Relaxed surfaces of Hg3BeSe4 (I-42m)

Miller indices refer to the conventional cell with roughly a = 6.0 Å, c = 11.9 Å. A slab's termination, or an adsorbate's site, needn't be the most stable one. Unless it was free, the lattice is the bulk crystal's, which may come from another functional.

A (001) slab (2 Be, 6 Hg and 8 Se atoms), relaxed in RPBE:
16
Lattice="6.0629 0 0 0 6.0629 0 0 0 26.173" pbc="T T F"
Hg 0 3.031 8.281
Se 1.954 1.541 8.65
Se 4.109 4.522 8.65
Hg 0 0 10.029
Be 3.031 3.031 10.069
Se 4.388 1.743 11.416
Se 1.675 4.319 11.416
Hg 3.031 0 12.995
Hg 0 3.031 13.177
Se 1.356 1.288 14.757
Se 4.707 4.775 14.757
Be 0 0 16.104
Hg 3.031 3.031 16.144
Se 4.985 1.491 17.523
Se 1.078 4.572 17.523
Hg 3.031 0 17.892

A (001) slab with C added as an adsorbate (2 Be, 1 C, 6 Hg and 8 Se atoms), relaxed in RPBE with the first 11 atoms held:
17
Lattice="6.0629 0 0 0 6.0629 0 0 0 26.173" pbc="T T F"
Hg 0 3.031 7.031
Se 1.954 1.541 7.4
Se 4.109 4.522 7.4
Hg 0 0 8.779
Be 3.031 3.031 8.819
Se 4.388 1.743 10.166
Se 1.675 4.319 10.166
Hg 3.031 0 11.745
Hg 0 3.031 11.927
Se 1.356 1.288 13.507
Se 4.707 4.775 13.507
Hg 2.685 3.888 14.708
Be 0.916 1.007 15.55
C 1.144 3.992 16.217
Se 0.083 2.617 16.793
Se 0.977 5.606 17.138
Hg 3.098 3.165 21.062

A (001) slab with O added as an adsorbate (2 Be, 6 Hg, 1 O and 8 Se atoms), relaxed in RPBE with the first 11 atoms held:
17
Lattice="6.0629 0 0 0 6.0629 0 0 0 26.173" pbc="T T F"
Hg 0 3.031 7.031
Se 1.954 1.541 7.4
Se 4.109 4.522 7.4
Hg 0 0 8.779
Be 3.031 3.031 8.819
Se 4.388 1.743 10.166
Se 1.675 4.319 10.166
Hg 3.031 0 11.745
Hg 0 3.031 11.927
Se 1.356 1.288 13.507
Se 4.707 4.775 13.507
Hg 2.724 3.348 14.732
Be 5.967 0.134 14.981
O 5.289 1.378 15.538
Se 0.842 4.616 16.351
Hg 2.554 0.246 16.993
Se 4.403 1.939 16.994

A (001) slab with CO added as an adsorbate (2 Be, 1 C, 6 Hg, 1 O and 8 Se atoms), relaxed in RPBE with the first 11 atoms held:
18
Lattice="6.0629 0 0 0 6.0629 0 0 0 26.173" pbc="T T F"
Hg 0 3.031 7.031
Se 1.954 1.541 7.4
Se 4.109 4.522 7.4
Hg 0 0 8.779
Be 3.031 3.031 8.819
Se 4.388 1.743 10.166
Se 1.675 4.319 10.166
Hg 3.031 0 11.745
Hg 0 3.031 11.927
Se 1.356 1.288 13.507
Se 4.707 4.775 13.507
Be 6.062 0 14.851
Hg 3.028 3.034 14.89
Se 4.981 1.493 16.265
Se 1.079 4.572 16.267
Hg 3.032 6.062 16.634
C 4.798 3.929 20.051
O 5.587 3.396 20.676

A (001) slab with CO added as an adsorbate (4 Be, 1 C, 12 Hg, 1 O and 16 Se atoms), relaxed in r2SCAN with the first 18 atoms held:
34
Lattice="5.9239 5.9239 0 -5.9239 5.9239 0 0 0 25.8798" pbc="T T F"
Hg 0 2.962 7.046
Hg 0 8.886 7.046
Se -1.915 4.458 7.351
Se 4.009 4.458 7.351
Se -4.009 7.39 7.351
Se 1.915 7.39 7.351
Hg 0 0 8.707
Be -2.962 2.962 8.739
Be 2.962 2.962 8.739
Hg 0 5.924 8.707
Se -1.601 1.725 10.069
Se 1.601 4.199 10.069
Se -1.601 7.649 10.069
Se 1.601 10.123 10.069
Hg -2.962 5.924 11.523
Hg 2.962 5.924 11.523
Hg 0 2.962 11.857
Hg 0 8.886 11.857
Se -1.362 4.686 13.31
Se 4.56 4.683 13.311
Se -4.565 7.161 13.312
Se 1.36 7.161 13.31
Be 0.004 5.92 14.631
Be 5.92 5.921 14.632
Hg 2.949 2.971 14.675
Hg 2.977 8.866 14.666
Se -1.048 1.484 16.026
Se 1.04 4.435 16.022
Se -1.052 7.415 16.013
Se 1.052 10.349 16.01
Hg -2.962 5.919 16.317
Hg 2.972 5.902 16.355
C -1.483 9.93 18.632
O -0.877 9.523 19.49

A (001) slab with N added as an adsorbate (2 Be, 6 Hg, 1 N and 8 Se atoms, net moment 1 μB), relaxed in RPBE with the first 11 atoms held:
17
Lattice="6.0629 0 0 0 6.0629 0 0 0 26.173" pbc="T T F"
Hg 0 3.031 7.031
Se 1.954 1.541 7.4
Se 4.109 4.522 7.4
Hg 0 0 8.779
Be 3.031 3.031 8.819
Se 4.388 1.743 10.166
Se 1.675 4.319 10.166
Hg 3.031 0 11.745
Hg 0 3.031 11.927
Se 1.356 1.288 13.507
Se 4.707 4.775 13.507
Hg 3.375 2.656 14.613
Be 0.028 6.004 15.041
N 0.508 4.861 16.027
Se 5.133 1.577 16.314
Hg 3.575 5.791 17.119
Se 1.592 4.173 17.189

A (001) slab with N added as an adsorbate (2 Be, 6 Hg, 1 N and 8 Se atoms, net moment 1 μB), relaxed in RPBE with the first 11 atoms held:
17
Lattice="6.0629 0 0 0 6.0629 0 0 0 26.173" pbc="T T F"
Hg 0 3.031 7.031
Se 1.954 1.541 7.4
Se 4.109 4.522 7.4
Hg 0 0 8.779
Be 3.031 3.031 8.819
Se 4.388 1.743 10.166
Se 1.675 4.319 10.166
Hg 3.031 0 11.745
Hg 0 3.031 11.927
Se 1.356 1.288 13.507
Se 4.707 4.775 13.507
Be 0.115 5.947 14.723
Hg 3.036 2.954 15.016
Se 0.981 4.492 16.205
Se 5.117 1.603 16.257
Hg 2.782 5.811 17.274
N 4.612 0.637 17.718
